Relaxed structures from a DFT study of CHCCHC adsorbed on Al/Ir-terminated IrAl(110)

They can include metastable forms and reference structures, such as a clean host or a free molecule. Learned potentials proposed many of the starting structures, and made any amorphous part.

A slab (Al32C4H2Ir32), relaxed in rev-vdW-DF2 with the first 32 atoms held:
70
Lattice="10.4141 0 0 -3.4714 9.8185 0 0 0 22.5" pbc="T T F"
Ir 0.868 1.227 6
Al 3.471 1.227 6
Ir 6.075 1.227 6
Al 8.678 1.227 6
Al 0 3.682 6
Ir 2.603 3.682 6
Al 5.207 3.682 6
Ir 7.81 3.682 6
Ir -0.868 6.136 6
Al 1.736 6.136 6
Ir 4.339 6.136 6
Al 6.943 6.136 6
Al -1.736 8.591 6
Ir 0.868 8.591 6
Al 3.471 8.591 6
Ir 6.075 8.591 6
Al 0 0 8.126
Ir 2.603 0 8.126
Al 5.207 0 8.126
Ir 7.81 0 8.126
Ir -0.868 2.455 8.126
Al 1.736 2.455 8.126
Ir 4.339 2.455 8.126
Al 6.943 2.455 8.126
Al -1.736 4.909 8.126
Ir 0.868 4.909 8.126
Al 3.471 4.909 8.126
Ir 6.075 4.909 8.126
Ir -2.603 7.364 8.126
Al 0 7.364 8.126
Ir 2.603 7.364 8.126
Al 5.207 7.364 8.126
Ir 0.833 1.244 10.238
Ir 6.071 1.212 10.194
Al 5.188 3.649 10.25
Ir 2.609 3.662 10.199
Ir 7.793 3.685 10.217
Al 1.769 6.137 10.235
Ir -0.85 6.161 10.191
Al -1.734 8.613 10.245
Ir 0.872 8.587 10.205
Ir 6.087 8.576 10.246
Al 3.458 1.207 10.266
Al 8.68 1.228 10.275
Al 0.003 3.676 10.289
Ir 4.399 6.107 10.254
Al 6.965 6.162 10.254
Al 3.48 8.568 10.279
Ir 7.801 0.002 12.274
Ir 4.326 2.406 12.272
Ir 6.178 4.841 12.31
Ir 0.972 4.932 12.253
Ir 2.586 7.327 12.281
Ir -0.885 9.772 12.277
Al 6.902 2.349 12.446
Ir 9.545 2.447 12.374
Al -1.511 4.962 12.384
Ir -2.549 7.269 12.367
Al 1.736 2.43 12.514
Al 3.52 4.893 12.461
Al 1.721 9.771 12.522
Al 6.937 9.8 12.503
Al 0.021 7.358 12.587
Al 5.022 7.508 12.84
C 6.488 6.539 13.731
C 7.439 4.286 13.884
C 8.52 3.44 13.979
C 6.534 5.277 14.431
H 9.017 3.362 14.956
H 5.801 5.013 15.202

A slab (Al32C4H2Ir32), relaxed in rev-vdW-DF2 with the first 32 atoms held:
70
Lattice="10.4141 0 0 -3.4714 9.8185 0 0 0 22.5" pbc="T T F"
Ir 0.868 1.227 6
Al 3.471 1.227 6
Ir 6.075 1.227 6
Al 8.678 1.227 6
Al 0 3.682 6
Ir 2.603 3.682 6
Al 5.207 3.682 6
Ir 7.81 3.682 6
Ir -0.868 6.136 6
Al 1.736 6.136 6
Ir 4.339 6.136 6
Al 6.943 6.136 6
Al -1.736 8.591 6
Ir 0.868 8.591 6
Al 3.471 8.591 6
Ir 6.075 8.591 6
Al 0 0 8.126
Ir 2.603 0 8.126
Al 5.207 0 8.126
Ir 7.81 0 8.126
Ir -0.868 2.455 8.126
Al 1.736 2.455 8.126
Ir 4.339 2.455 8.126
Al 6.943 2.455 8.126
Al -1.736 4.909 8.126
Ir 0.868 4.909 8.126
Al 3.471 4.909 8.126
Ir 6.075 4.909 8.126
Ir -2.603 7.364 8.126
Al 0 7.364 8.126
Ir 2.603 7.364 8.126
Al 5.207 7.364 8.126
Ir 0.87 1.227 10.196
Ir 6.116 1.198 10.241
Ir 2.608 3.678 10.193
Ir 7.784 3.686 10.222
Al 1.723 6.131 10.238
Ir 4.354 6.117 10.208
Ir -0.879 6.162 10.204
Ir 0.865 8.599 10.2
Ir 6.052 8.605 10.242
Al 3.486 1.233 10.251
Al 8.686 1.241 10.271
Al -0.001 3.696 10.265
Al 5.212 3.668 10.302
Al 6.952 6.129 10.282
Al -1.729 8.603 10.29
Al 3.447 8.585 10.279
Ir 2.644 0.053 12.28
Ir 4.318 2.428 12.284
Ir -0.83 2.463 12.265
Ir 0.895 4.923 12.274
Ir -2.561 7.299 12.319
Ir 2.537 7.31 12.258
Al 5.069 7.332 12.33
Ir 7.817 0.061 12.428
Ir 6.192 4.931 12.394
Al 0.122 0.036 12.501
Al 6.913 2.492 12.497
Al -1.653 4.888 12.518
Al 3.481 4.859 12.476
Al -0.021 7.381 12.549
Al 1.742 9.798 12.528
Al 1.741 2.484 12.56
C 6.558 7.383 13.942
C 5.834 6.207 14.04
C 5.32 9.379 13.961
C 6.25 8.679 14.644
H 5.149 6.019 14.88
H 6.712 8.973 15.591

A slab (Al32C4H2Ir32), relaxed in rev-vdW-DF2 with the first 32 atoms held:
70
Lattice="10.4141 0 0 -3.4714 9.8185 0 0 0 22.5" pbc="T T F"
Ir 0.868 1.227 6
Al 3.471 1.227 6
Ir 6.075 1.227 6
Al 8.678 1.227 6
Al 0 3.682 6
Ir 2.603 3.682 6
Al 5.207 3.682 6
Ir 7.81 3.682 6
Ir -0.868 6.136 6
Al 1.736 6.136 6
Ir 4.339 6.136 6
Al 6.943 6.136 6
Al -1.736 8.591 6
Ir 0.868 8.591 6
Al 3.471 8.591 6
Ir 6.075 8.591 6
Al 0 0 8.126
Ir 2.603 0 8.126
Al 5.207 0 8.126
Ir 7.81 0 8.126
Ir -0.868 2.455 8.126
Al 1.736 2.455 8.126
Ir 4.339 2.455 8.126
Al 6.943 2.455 8.126
Al -1.736 4.909 8.126
Ir 0.868 4.909 8.126
Al 3.471 4.909 8.126
Ir 6.075 4.909 8.126
Ir -2.603 7.364 8.126
Al 0 7.364 8.126
Ir 2.603 7.364 8.126
Al 5.207 7.364 8.126
Ir 0.895 1.215 10.197
Ir 6.061 1.22 10.208
Al 0.006 3.675 10.238
Ir 2.639 3.676 10.238
Ir 7.803 3.685 10.214
Ir -0.891 6.167 10.21
Ir 0.86 8.601 10.202
Al 3.477 8.589 10.241
Ir 6.106 8.557 10.214
Al 3.481 1.228 10.279
Al 8.692 1.213 10.26
Al 5.197 3.652 10.271
Al 1.728 6.146 10.257
Ir 4.373 6.109 10.253
Al 6.952 6.133 10.277
Al -1.721 8.595 10.304
Ir 0.845 4.878 12.239
Ir 2.651 0.023 12.308
Ir -0.786 2.411 12.263
Ir 2.593 7.419 12.254
Ir 4.399 9.761 12.255
Ir 4.509 2.414 12.414
Ir 6.271 4.738 12.362
Ir 7.838 7.247 12.393
Al 7.097 2.308 12.516
Al 1.801 2.469 12.502
Al -1.623 4.828 12.506
Al 3.277 5.045 12.533
Al 0.014 7.347 12.515
Al 5.149 7.356 12.51
Al -3.427 9.785 12.46
Al 5.265 0.004 12.572
C 4.555 4.071 13.621
C 6.011 5.939 14.103
C 6.789 7.048 14.182
C 5.57 4.633 14.475
H 6.809 7.694 15.069
H 6.119 4.057 15.231

A slab (Al32C4H2Ir32), relaxed in rev-vdW-DF2 with the first 32 atoms held:
70
Lattice="10.4141 0 0 -3.4714 9.8185 0 0 0 22.5" pbc="T T F"
Ir 0.868 1.227 6
Al 3.471 1.227 6
Ir 6.075 1.227 6
Al 8.678 1.227 6
Al 0 3.682 6
Ir 2.603 3.682 6
Al 5.207 3.682 6
Ir 7.81 3.682 6
Ir -0.868 6.136 6
Al 1.736 6.136 6
Ir 4.339 6.136 6
Al 6.943 6.136 6
Al -1.736 8.591 6
Ir 0.868 8.591 6
Al 3.471 8.591 6
Ir 6.075 8.591 6
Al 0 0 8.126
Ir 2.603 0 8.126
Al 5.207 0 8.126
Ir 7.81 0 8.126
Ir -0.868 2.455 8.126
Al 1.736 2.455 8.126
Ir 4.339 2.455 8.126
Al 6.943 2.455 8.126
Al -1.736 4.909 8.126
Ir 0.868 4.909 8.126
Al 3.471 4.909 8.126
Ir 6.075 4.909 8.126
Ir -2.603 7.364 8.126
Al 0 7.364 8.126
Ir 2.603 7.364 8.126
Al 5.207 7.364 8.126
Ir 0.828 1.234 10.223
Ir 6.092 1.217 10.201
Ir 2.602 3.678 10.197
Ir 7.843 3.665 10.222
Ir -0.848 6.12 10.246
Ir 4.316 6.17 10.218
Ir 0.893 8.56 10.22
Ir 6.06 8.603 10.209
Al 3.478 1.22 10.253
Al 8.674 1.22 10.276
Al 0.003 3.668 10.259
Al 5.213 3.683 10.252
Al 1.748 6.136 10.258
Al 6.931 6.148 10.254
Al -1.742 8.597 10.253
Al 3.478 8.594 10.317
Ir 7.846 0.036 12.316
Ir 4.407 2.417 12.267
Ir 1.054 4.801 12.326
Ir 6.081 4.893 12.253
Ir 7.797 7.389 12.261
Ir -0.832 9.804 12.252
Ir -0.753 2.524 12.425
Ir 2.584 7.225 12.401
Al 0.04 0.019 12.542
Al 1.868 2.368 12.502
Al 6.987 2.477 12.519
Al 3.583 4.834 12.527
Al 8.562 5.001 12.486
Al -0.071 7.406 12.514
Al 5.199 7.352 12.52
Al 1.766 9.788 12.471
C -0.418 3.94 13.74
C 0.655 5.846 14.073
C 1.394 7 14.155
C -0.288 4.943 14.696
H 1.425 7.642 15.048
H -0.757 4.993 15.686

A slab (Al32C4H2Ir32), relaxed in rev-vdW-DF2 with the first 32 atoms held:
70
Lattice="10.4141 0 0 -3.4714 9.8185 0 0 0 22.5" pbc="T T F"
Ir 0.868 1.227 6
Al 3.471 1.227 6
Ir 6.075 1.227 6
Al 8.678 1.227 6
Al 0 3.682 6
Ir 2.603 3.682 6
Al 5.207 3.682 6
Ir 7.81 3.682 6
Ir -0.868 6.136 6
Al 1.736 6.136 6
Ir 4.339 6.136 6
Al 6.943 6.136 6
Al -1.736 8.591 6
Ir 0.868 8.591 6
Al 3.471 8.591 6
Ir 6.075 8.591 6
Al 0 0 8.126
Ir 2.603 0 8.126
Al 5.207 0 8.126
Ir 7.81 0 8.126
Ir -0.868 2.455 8.126
Al 1.736 2.455 8.126
Ir 4.339 2.455 8.126
Al 6.943 2.455 8.126
Al -1.736 4.909 8.126
Ir 0.868 4.909 8.126
Al 3.471 4.909 8.126
Ir 6.075 4.909 8.126
Ir -2.603 7.364 8.126
Al 0 7.364 8.126
Ir 2.603 7.364 8.126
Al 5.207 7.364 8.126
Al 3.504 1.228 10.235
Ir 0.885 1.252 10.191
Al 0.001 3.703 10.246
Ir 2.608 3.678 10.205
Ir 7.822 3.667 10.246
Ir 4.335 6.121 10.194
Ir -0.902 6.153 10.238
Ir 0.873 8.571 10.198
Al 3.452 8.558 10.25
Ir 6.057 8.594 10.216
Ir 6.134 1.198 10.253
Al 8.701 1.253 10.254
Al 5.215 3.659 10.279
Al 1.722 6.116 10.266
Al 6.944 6.137 10.275
Al -1.733 8.585 10.289
Ir 2.707 0.023 12.254
Ir 4.321 2.418 12.281
Ir 0.85 4.862 12.277
Ir 6.065 4.911 12.274
Ir 2.59 7.315 12.272
Ir 4.441 9.75 12.31
Al 0.224 0.054 12.384
Ir -0.815 2.359 12.367
Al 5.166 7.258 12.446
Ir 7.809 7.357 12.374
Al 3.456 4.862 12.521
Al 8.672 4.891 12.503
Al 0 7.34 12.514
Al 1.784 9.803 12.461
Al 1.757 2.449 12.587
Al 6.756 2.6 12.842
C 8.223 1.63 13.731
C 5.701 9.194 13.884
C 6.783 8.35 13.979
C 8.268 0.368 14.43
H 7.28 8.273 14.956
H 7.534 0.105 15.2
